Relaxed structures: Y3TlZnP4

In Y3TlZnP4, one Tl atom in 4 was replaced by Mg, Hg or Pb. All runs used one cell of 36 atoms, in which the atoms and the lattice relaxed.

Mg substituting for Tl in Y3TlZnP4 (P-43m), 1 in 4, relaxed in PBE:
{"group": "I-43m", "cell": {"a": 12.869}, "sites": [["Mg", "2a", 0, 0, 0], ["P", "8c", 0.1253, 0.1253, 0.1253], ["P", "24g", 0.1347, 0.3571, 0.3571], ["Tl", "6b", 0, 0, 0.5], ["Y", "24g", 0.004, 0.2457, 0.7543], ["Zn", "8c", 0.2454, 0.2454, 0.2454]]}

Hg substituting for Tl in Y3TlZnP4 (P-43m), 1 in 4, relaxed in PBE:
{"group": "I-43m", "cell": {"a": 12.933}, "sites": [["Hg", "2a", 0, 0, 0], ["P", "8c", 0.1338, 0.1338, 0.1338], ["P", "24g", 0.1369, 0.3592, 0.3592], ["Tl", "6b", 0, 0, 0.5], ["Y", "24g", 0.0019, 0.2479, 0.7521], ["Zn", "8c", 0.2478, 0.2478, 0.2478]]}

Pb substituting for Tl in Y3TlZnP4 (P-43m), 1 in 4, spin-polarized, relaxed in PBE:
{"group": "I-43m", "cell": {"a": 12.93}, "sites": [["P", "8c", 0.1334, 0.1334, 0.1334], ["P", "24g", 0.1367, 0.3594, 0.3594], ["Pb", "2a", 0, 0, 0], ["Tl", "6b", 0, 0, 0.5], ["Y", "24g", 0.0024, 0.2485, 0.7515], ["Zn", "8c", 0.2483, 0.2483, 0.2483]]}
